Relaxed structures: P41212 SiO2(100) on F-43m AlSb(110)

3 cells of SiO2(100) on 4 of AlSb(110), with [011] along [1-10]; the film is strained by +3.9% and +1.6% in the plane and −0.5% along its normal. The learned potential PET-MAD placed the film on the substrate, for up to three pairs of terminations. DFT then relaxed up to 6 Å on each side of the interface, with the rest of the substrate held and the rest of the film rigid, and the same atoms of each slab alone.

The strained slab of P41212 SiO2(100) alone (96 O and 48 Si atoms), relaxed in r2SCAN+rVV10:
144
Lattice="8.7189 0 0 0 12.3304 0 0 0 32" pbc="T T F"
O 2.643 2.798 6.729
O 5.647 6.979 6.732
O 8.523 11.05 6.714
O 6.075 4.303 7.346
O 3.181 0.168 7.369
O 5.151 1.776 7.422
O 0.266 8.395 7.36
O 2.263 9.965 7.449
O 8.084 5.856 7.462
Si 3.45 1.821 7.567
Si 6.305 2.798 7.616
Si 6.383 5.949 7.572
Si 0.509 6.893 7.63
Si 0.561 10.045 7.566
Si 3.413 10.993 7.628
O 7.701 2.247 8.091
O 1.914 6.352 8.092
O 4.815 10.448 8.093
O 3.326 1.985 9.216
O 6.22 6.086 9.22
O 0.41 10.203 9.213
Si 8.289 1.992 9.607
Si 2.482 6.1 9.615
Si 5.388 10.206 9.615
O 8.673 0.456 9.849
O 0.855 2.915 9.835
O 3.761 7.029 9.849
O 6.667 11.137 9.845
O 2.864 4.564 9.859
O 5.775 8.672 9.863
Si 2.45 3.012 10.088
Si 5.358 7.122 10.092
Si 8.264 11.234 10.087
O 7.048 2.507 10.524
O 1.234 6.615 10.522
O 4.141 10.724 10.523
O 2.759 2.63 11.63
O 5.667 6.742 11.634
O 8.577 10.854 11.629
Si 6.538 2.68 12.055
Si 0.725 6.79 12.055
Si 3.631 10.9 12.055
O 5.227 1.756 12.251
O 8.134 5.866 12.251
O 2.321 9.976 12.251
O 3.212 0.1 12.359
O 6.118 4.21 12.359
O 0.306 8.32 12.359
Si 3.643 1.645 12.553
Si 6.549 5.755 12.553
Si 0.737 9.865 12.553
O 7.744 2.169 13.001
O 1.931 6.279 13.001
O 4.838 10.389 13.001
O 3.327 2.098 14.069
O 6.233 6.208 14.069
O 0.421 10.318 14.069
Si 8.271 2.028 14.519
Si 2.458 6.138 14.519
Si 5.364 10.249 14.519
O 0.861 2.956 14.714
O 3.767 7.066 14.714
O 6.673 11.176 14.714
O 8.691 0.498 14.824
O 2.879 4.609 14.824
O 5.785 8.719 14.824
Si 2.445 3.064 15.017
Si 5.351 7.175 15.017
Si 8.258 11.285 15.017
O 7.062 2.539 15.463
O 1.25 6.649 15.463
O 4.156 10.759 15.463
O 2.759 2.61 16.532
O 5.665 6.72 16.532
O 8.572 10.83 16.532
Si 6.538 2.68 16.982
Si 0.725 6.79 16.982
Si 3.631 10.9 16.982
O 5.227 1.756 17.178
O 8.134 5.866 17.178
O 2.321 9.976 17.178
O 3.212 0.1 17.286
O 6.118 4.21 17.286
O 0.306 8.32 17.286
Si 3.643 1.645 17.48
Si 6.549 5.755 17.48
Si 0.737 9.865 17.48
O 7.744 2.169 17.928
O 1.931 6.279 17.928
O 4.838 10.389 17.928
O 3.327 2.098 18.996
O 6.233 6.208 18.996
O 0.421 10.318 18.996
Si 8.271 2.028 19.446
Si 2.458 6.138 19.446
Si 5.364 10.249 19.446
O 0.861 2.956 19.641
O 3.767 7.066 19.641
O 6.673 11.176 19.641
O 8.691 0.498 19.751
O 2.879 4.609 19.751
O 5.785 8.719 19.751
Si 2.445 3.064 19.943
Si 5.351 7.175 19.943
Si 8.258 11.285 19.943
O 7.062 2.539 20.39
O 1.25 6.649 20.39
O 4.156 10.759 20.39
O 2.767 2.64 21.484
O 5.673 6.751 21.484
O 8.579 10.861 21.484
Si 6.57 2.692 21.917
Si 0.757 6.802 21.917
Si 3.664 10.913 21.917
O 5.248 1.776 22.128
O 8.154 5.887 22.128
O 2.342 9.997 22.128
O 3.212 0.116 22.172
O 6.118 4.226 22.172
O 0.306 8.336 22.172
Si 3.675 1.631 22.38
Si 6.582 5.741 22.38
Si 0.769 9.851 22.38
O 7.8 2.218 22.83
O 1.987 6.328 22.83
O 4.894 10.438 22.83
O 3.277 2.105 23.909
O 6.183 6.215 23.909
O 0.37 10.325 23.909
Si 2.302 3.269 24.332
Si 5.208 7.379 24.332
Si 8.114 11.489 24.332
Si 8.065 2.151 24.463
Si 2.253 6.261 24.463
Si 5.159 10.372 24.463
O 0.006 0.572 24.57
O 0.799 3.008 24.61
O 2.913 4.682 24.57
O 3.705 7.118 24.61
O 5.819 8.793 24.57
O 6.611 11.228 24.61
O 6.92 2.525 25.389
O 1.107 6.635 25.389
O 4.013 10.745 25.389

The interface (44 Al, 96 O, 44 Sb and 48 Si atoms), relaxed in r2SCAN+rVV10:
232
Lattice="8.7189 0 0 0 12.3304 0 0 0 57.6" pbc="T T F"
Sb 2.175 1.735 7.079
Sb 6.535 1.735 7.079
Sb 2.175 7.9 7.079
Sb 6.535 7.9 7.079
Al 4.353 0.486 7.889
Al 8.712 0.486 7.889
Al 4.353 6.652 7.889
Al 8.712 6.652 7.889
Al 2.182 3.056 9.406
Al 6.542 3.056 9.406
Al 2.182 9.221 9.406
Al 6.542 9.221 9.406
Sb 0.002 4.606 9.545
Sb 4.361 4.606 9.545
Sb 0.002 10.772 9.545
Sb 4.361 10.772 9.545
Al 4.359 0.02 11.705
Al 8.718 0.02 11.705
Sb 2.181 1.57 11.659
Sb 6.541 1.57 11.659
Al 4.359 6.186 11.705
Al 8.718 6.186 11.705
Sb 2.181 7.736 11.659
Sb 6.541 7.736 11.659
Al 2.18 3.083 13.862
Al 6.539 3.083 13.862
Sb 0 4.624 13.862
Sb 4.359 4.624 13.862
Al 2.18 9.248 13.862
Al 6.539 9.248 13.862
Sb 0 10.789 13.862
Sb 4.359 10.789 13.862
Al 0 0 16.041
Al 4.359 0 16.041
Sb 2.18 1.541 16.041
Sb 6.539 1.541 16.041
Al 0 6.165 16.041
Al 4.359 6.165 16.041
Sb 2.18 7.707 16.041
Sb 6.539 7.707 16.041
Al 2.18 3.083 18.221
Al 6.539 3.083 18.221
Sb 0 4.624 18.221
Sb 4.359 4.624 18.221
Al 2.18 9.248 18.221
Al 6.539 9.248 18.221
Sb 0 10.789 18.221
Sb 4.359 10.789 18.221
Al 0 0 20.401
Al 4.359 0 20.401
Sb 2.18 1.541 20.401
Sb 6.539 1.541 20.401
Al 0 6.165 20.401
Al 4.359 6.165 20.401
Sb 2.18 7.707 20.401
Sb 6.539 7.707 20.401
Al 2.18 3.083 22.581
Al 6.539 3.083 22.581
Sb 0 4.624 22.581
Sb 4.359 4.624 22.581
Al 2.18 9.248 22.581
Al 6.539 9.248 22.581
Sb 0 10.789 22.581
Sb 4.359 10.789 22.581
Sb 6.513 1.482 24.68
Al 4.338 6.232 24.669
Sb 2.188 7.772 24.717
Al 0.046 6.185 24.775
Sb 6.558 7.705 24.823
Al 4.347 12.267 24.819
Al 8.716 12.316 24.758
Sb 2.183 1.536 24.867
Al 6.503 3.164 26.696
Sb 4.311 4.681 26.771
Sb 8.717 4.583 26.915
Al 2.196 9.339 26.868
Sb 8.682 10.784 26.939
Al 2.203 3.051 27.144
Al 6.582 9.138 27.113
Sb 4.469 10.774 27.098
Sb 1.898 7.404 28.664
Al 8.186 0.159 28.922
Al 4.661 0.442 28.919
Al 4.247 6.061 29.037
Sb 6.595 2.257 29.09
Sb 2.098 1.197 29.325
Al 8.549 5.747 29.335
Sb 6.448 7.597 29.424
O 3.974 4.646 29.981
O 1.282 8.774 29.994
O 7.193 11.507 29.987
O 4.852 0.204 30.933
Si 6.376 11.843 31.318
Si 3.527 1.157 31.522
Si 3.686 4.226 31.484
Si 0.943 8.474 31.526
Si 0.732 5.325 31.665
Si 6.612 8.931 31.731
O 4.04 2.656 31.82
O 2.132 4.494 31.85
O 8.203 9.064 31.933
O 5.954 10.414 31.946
O 1.043 6.913 31.964
O 7.267 0.495 32.239
O 4.724 5.096 32.386
O 2.043 9.292 32.365
O 3.048 0.449 32.896
O 8.528 4.803 32.918
O 5.954 8.091 32.933
Si 8.015 0.771 33.661
O 0.644 12.199 33.8
O 8.459 2.315 33.864
Si 5.155 4.857 33.918
Si 2.372 9.112 33.923
O 6.383 3.837 34.085
Si 8.002 3.86 34.117
O 3.558 8.034 34.09
Si 2.231 12.11 34.148
Si 5.136 7.777 34.286
O 2.76 10.602 34.405
O 3.842 4.287 34.645
O 5.519 6.256 34.624
O 6.867 0.316 34.689
O 1.048 8.567 34.676
O 2.525 0.47 35.571
O 8.466 4.399 35.582
O 5.523 8.607 35.595
Si 6.304 0.201 36.182
Si 3.398 4.311 36.182
Si 0.492 8.421 36.182
O 4.994 1.125 36.378
O 2.087 5.235 36.378
O 7.9 9.346 36.378
O 2.979 2.781 36.486
O 0.072 6.891 36.486
O 5.885 11.002 36.486
Si 3.409 1.236 36.679
Si 0.503 5.346 36.679
Si 6.316 9.456 36.679
O 7.51 0.712 37.128
O 4.604 4.822 37.128
O 1.698 8.933 37.128
O 3.094 0.784 38.195
O 0.187 4.894 38.195
O 6 9.004 38.195
Si 8.037 0.853 38.646
Si 5.131 4.963 38.646
Si 2.225 9.073 38.646
O 6.44 4.036 38.841
O 3.533 8.146 38.841
O 0.627 12.256 38.841
O 8.458 2.383 38.95
O 5.552 6.493 38.95
O 2.645 10.603 38.95
Si 8.024 3.927 39.143
Si 5.118 8.037 39.143
Si 2.211 12.147 39.143
O 6.829 0.343 39.59
O 3.923 4.453 39.59
O 1.016 8.563 39.59
O 2.525 0.272 40.659
O 8.338 4.382 40.659
O 5.432 8.492 40.659
Si 6.304 0.201 41.109
Si 3.398 4.311 41.109
Si 0.492 8.421 41.109
O 4.994 1.125 41.305
O 2.087 5.235 41.305
O 7.9 9.346 41.305
O 2.979 2.781 41.413
O 0.072 6.891 41.413
O 5.885 11.002 41.413
Si 3.409 1.236 41.606
Si 0.503 5.346 41.606
Si 6.316 9.456 41.606
O 7.51 0.712 42.054
O 4.604 4.822 42.054
O 1.698 8.933 42.054
O 3.094 0.784 43.122
O 0.187 4.894 43.122
O 6 9.004 43.122
Si 8.037 0.853 43.572
Si 5.131 4.963 43.572
Si 2.225 9.073 43.572
O 6.44 4.036 43.767
O 3.533 8.146 43.767
O 0.627 12.256 43.767
O 8.458 2.383 43.877
O 5.552 6.493 43.877
O 2.645 10.603 43.877
Si 8.024 3.927 44.07
Si 5.118 8.037 44.07
Si 2.211 12.147 44.07
O 6.829 0.343 44.517
O 3.923 4.453 44.517
O 1.016 8.563 44.517
O 2.469 0.241 45.609
O 8.281 4.352 45.609
O 5.375 8.462 45.609
Si 6.156 0.173 45.961
Si 3.25 4.283 45.961
Si 0.344 8.393 45.961
O 4.912 1.175 46.081
O 2.006 5.285 46.081
O 7.819 9.395 46.081
O 2.818 2.762 46.212
O 8.63 6.872 46.212
O 5.724 10.982 46.212
Si 3.352 1.259 46.513
Si 0.445 5.37 46.513
Si 6.258 9.48 46.513
O 7.259 0.591 47.098
O 4.353 4.701 47.098
O 1.447 8.811 47.098
Si 8.525 0.983 47.933
Si 5.619 5.093 47.933
Si 2.713 9.203 47.933
O 3.177 0.91 48.06
O 0.271 5.02 48.06
O 6.083 9.13 48.06
O 0.03 2.467 48.293
O 6.623 3.951 48.254
O 5.843 6.577 48.293
O 3.716 8.062 48.254
O 2.936 10.687 48.293
O 0.81 12.172 48.254
Si 8.191 3.924 48.997
Si 5.285 8.034 48.997
Si 2.378 12.144 48.997
O 8.188 3.956 50.508
O 5.282 8.066 50.508
O 2.376 12.177 50.508

The strained slab of P41212 SiO2(100) alone (96 O and 48 Si atoms), relaxed in r2SCAN+rVV10:
144
Lattice="8.7189 0 0 0 12.3304 0 0 0 34.56" pbc="T T F"
O 3.874 4.084 6.89
O 0.756 8.621 6.906
O 6.628 10.291 8.206
Si 3.859 3.978 8.394
Si 0.825 8.203 8.357
O 1.305 6.57 8.672
O 4.333 2.424 9.012
O 2.314 4.069 9.153
Si 1.223 5.172 9.295
O 8.13 8.216 9.274
Si 6.63 11.507 9.285
O 5.112 12.152 9.311
O 7.62 0.462 9.387
O 4.747 4.928 9.408
O 1.895 8.959 9.383
Si 6.904 9.194 9.445
Si 4.104 0.992 9.507
O 5.605 8.413 10
O 0.005 4.818 10.238
O 2.811 0.625 10.307
O 7.016 10.486 10.52
Si 8.085 0.807 10.916
Si 5.155 4.885 10.949
Si 2.244 8.976 10.925
O 8.548 2.345 11.091
O 6.423 3.887 11.175
O 3.427 7.945 11.334
O 2.692 10.499 11.338
O 0.567 12.15 11.328
Si 8.015 3.85 11.354
Si 5.037 7.854 11.399
O 5.549 6.329 11.54
Si 2.148 11.991 11.472
O 6.778 0.526 11.829
O 3.89 4.342 11.808
O 0.964 8.555 11.816
O 8.426 4.381 12.818
O 5.507 8.594 12.758
O 2.584 0.27 12.881
Si 6.307 0.211 13.342
Si 3.401 4.321 13.342
Si 0.494 8.431 13.342
O 4.997 1.135 13.538
O 2.09 5.245 13.538
O 7.903 9.356 13.538
O 2.981 2.791 13.646
O 0.075 6.901 13.646
O 5.888 11.011 13.646
Si 3.412 1.246 13.839
Si 0.506 5.356 13.839
Si 6.318 9.466 13.839
O 7.513 0.722 14.287
O 4.607 4.832 14.287
O 1.7 8.943 14.287
O 3.096 0.794 15.355
O 0.19 4.904 15.355
O 6.003 9.014 15.355
Si 8.04 0.863 15.805
Si 5.134 4.973 15.805
Si 2.227 9.083 15.805
O 6.442 4.046 16
O 3.536 8.156 16
O 0.63 12.266 16
O 8.461 2.393 16.11
O 5.554 6.503 16.11
O 2.648 10.613 16.11
Si 8.027 3.937 16.303
Si 5.12 8.047 16.303
Si 2.214 12.157 16.303
O 6.832 0.353 16.75
O 3.925 4.463 16.75
O 1.019 8.573 16.75
O 2.528 0.281 17.819
O 8.341 4.392 17.819
O 5.434 8.502 17.819
Si 6.307 0.211 18.268
Si 3.401 4.321 18.268
Si 0.494 8.431 18.268
O 4.997 1.135 18.465
O 2.09 5.245 18.465
O 7.903 9.356 18.465
O 2.981 2.791 18.573
O 0.075 6.901 18.573
O 5.888 11.011 18.573
Si 3.412 1.246 18.766
Si 0.506 5.356 18.766
Si 6.318 9.466 18.766
O 7.513 0.722 19.214
O 4.607 4.832 19.214
O 1.7 8.943 19.214
O 3.096 0.794 20.282
O 0.19 4.904 20.282
O 6.003 9.014 20.282
Si 8.04 0.863 20.732
Si 5.134 4.973 20.732
Si 2.227 9.083 20.732
O 6.442 4.046 20.927
O 3.536 8.156 20.927
O 0.63 12.266 20.927
O 8.461 2.393 21.037
O 5.554 6.503 21.037
O 2.648 10.613 21.037
Si 8.027 3.937 21.23
Si 5.12 8.047 21.23
Si 2.214 12.157 21.23
O 6.832 0.353 21.676
O 3.925 4.463 21.676
O 1.019 8.573 21.676
O 2.472 0.251 22.769
O 8.284 4.362 22.769
O 5.378 8.472 22.769
Si 6.159 0.183 23.121
Si 3.253 4.293 23.121
Si 0.346 8.403 23.121
O 4.915 1.185 23.241
O 2.009 5.295 23.241
O 7.822 9.405 23.241
O 2.821 2.772 23.371
O 8.633 6.882 23.371
O 5.727 10.992 23.371
Si 3.354 1.269 23.673
Si 0.448 5.379 23.673
Si 6.261 9.49 23.673
O 7.262 0.601 24.258
O 4.356 4.711 24.258
O 1.45 8.821 24.258
Si 8.528 0.993 25.092
Si 5.622 5.103 25.092
Si 2.716 9.213 25.092
O 3.18 0.92 25.22
O 0.274 5.03 25.22
O 6.086 9.14 25.22
O 6.626 3.961 25.414
O 3.719 8.072 25.414
O 0.813 12.182 25.414
O 0.033 2.477 25.453
O 5.845 6.587 25.453
O 2.939 10.697 25.453
Si 8.194 3.934 26.157
Si 5.288 8.044 26.157
Si 2.381 12.154 26.157
O 8.191 3.966 27.668
O 5.285 8.076 27.668
O 2.378 12.187 27.668
